Relaxed crystal structures

CrPt5 (Cmmm), relaxed in r2SCAN:
{"group": "Cmmm", "cell": {"a": 3.86, "b": 11.829, "c": 3.937}, "sites": [["Cr", "2a", 0, 0, 0], ["Pt", "2c", 0.5, 0, 0.5], ["Pt", "4i", 0, 0.3407, 0], ["Pt", "4j", 0, 0.1662, 0.5]]}

VAu5 (Cmmm), relaxed in r2SCAN:
{"group": "Cmmm", "cell": {"a": 4.17, "b": 12.298, "c": 4.03}, "sites": [["V", "2a", 0, 0, 0], ["Au", "2c", 0.5, 0, 0.5], ["Au", "4i", 0, 0.337, 0], ["Au", "4j", 0, 0.1628, 0.5]]}
